Relaxed crystal structures

Y4FeGe8 (Pmm2), relaxed in r2SCAN:
{"group": "Pmm2", "cell": {"a": 3.967, "b": 4.128, "c": 16.282}, "sites": [["Y", "1a", 0, 0, 0], ["Y", "1b", 0, 0.5, 0.4957], ["Y", "1c", 0.5, 0, 0.2093], ["Y", "1d", 0.5, 0.5, 0.7085], ["Fe", "1a", 0, 0, 0.791], ["Ge", "1a", 0, 0, 0.3562], ["Ge", "1a", 0, 0, 0.6464], ["Ge", "1b", 0, 0.5, 0.1555], ["Ge", "1b", 0, 0.5, 0.8613], ["Ge", "1c", 0.5, 0, 0.548], ["Ge", "1c", 0.5, 0, 0.8649], ["Ge", "1d", 0.5, 0.5, 0.0562], ["Ge", "1d", 0.5, 0.5, 0.349]]}

Th4NiGe8 (Pmm2), relaxed in r2SCAN:
{"group": "Pmm2", "cell": {"a": 4.061, "b": 4.163, "c": 16.958}, "sites": [["Th", "1a", 0, 0, 0], ["Th", "1b", 0, 0.5, 0.4992], ["Th", "1c", 0.5, 0, 0.2188], ["Th", "1d", 0.5, 0.5, 0.7138], ["Ni", "1a", 0, 0, 0.7919], ["Ge", "1a", 0, 0, 0.3595], ["Ge", "1a", 0, 0, 0.6528], ["Ge", "1b", 0, 0.5, 0.1569], ["Ge", "1b", 0, 0.5, 0.8627], ["Ge", "1c", 0.5, 0, 0.5616], ["Ge", "1c", 0.5, 0, 0.8635], ["Ge", "1d", 0.5, 0.5, 0.0636], ["Ge", "1d", 0.5, 0.5, 0.3588]]}

Pr4CoSn8 (Pmm2), relaxed in r2SCAN:
{"group": "Pmm2", "cell": {"a": 4.444, "b": 4.525, "c": 17.574}, "sites": [["Pr", "1a", 0, 0, 0], ["Pr", "1b", 0, 0.5, 0.4985], ["Pr", "1c", 0.5, 0, 0.2057], ["Pr", "1d", 0.5, 0.5, 0.7071], ["Co", "1a", 0, 0, 0.7927], ["Sn", "1a", 0, 0, 0.3537], ["Sn", "1a", 0, 0, 0.6493], ["Sn", "1b", 0, 0.5, 0.1597], ["Sn", "1b", 0, 0.5, 0.8599], ["Sn", "1c", 0.5, 0, 0.5411], ["Sn", "1c", 0.5, 0, 0.8604], ["Sn", "1d", 0.5, 0.5, 0.0492], ["Sn", "1d", 0.5, 0.5, 0.3498]]}

Lu4CoGe8 (Pmm2), relaxed in r2SCAN:
{"group": "Pmm2", "cell": {"a": 3.914, "b": 4.005, "c": 15.77}, "sites": [["Lu", "1a", 0, 0, 0], ["Lu", "1b", 0, 0.5, 0.4964], ["Lu", "1c", 0.5, 0, 0.2088], ["Lu", "1d", 0.5, 0.5, 0.7086], ["Co", "1a", 0, 0, 0.7917], ["Ge", "1a", 0, 0, 0.3543], ["Ge", "1a", 0, 0, 0.6479], ["Ge", "1b", 0, 0.5, 0.1578], ["Ge", "1b", 0, 0.5, 0.864], ["Ge", "1c", 0.5, 0, 0.5454], ["Ge", "1c", 0.5, 0, 0.8642], ["Ge", "1d", 0.5, 0.5, 0.0526], ["Ge", "1d", 0.5, 0.5, 0.3506]]}

Pr4FeSn8 (Pmm2), relaxed in r2SCAN:
{"group": "Pmm2", "cell": {"a": 4.467, "b": 4.576, "c": 17.423}, "sites": [["Pr", "1a", 0, 0, 0], ["Pr", "1b", 0, 0.5, 0.4971], ["Pr", "1c", 0.5, 0, 0.2044], ["Pr", "1d", 0.5, 0.5, 0.7058], ["Fe", "1a", 0, 0, 0.7906], ["Sn", "1a", 0, 0, 0.3516], ["Sn", "1a", 0, 0, 0.6445], ["Sn", "1b", 0, 0.5, 0.1608], ["Sn", "1b", 0, 0.5, 0.8601], ["Sn", "1c", 0.5, 0, 0.5327], ["Sn", "1c", 0.5, 0, 0.8622], ["Sn", "1d", 0.5, 0.5, 0.0485], ["Sn", "1d", 0.5, 0.5, 0.3486]]}
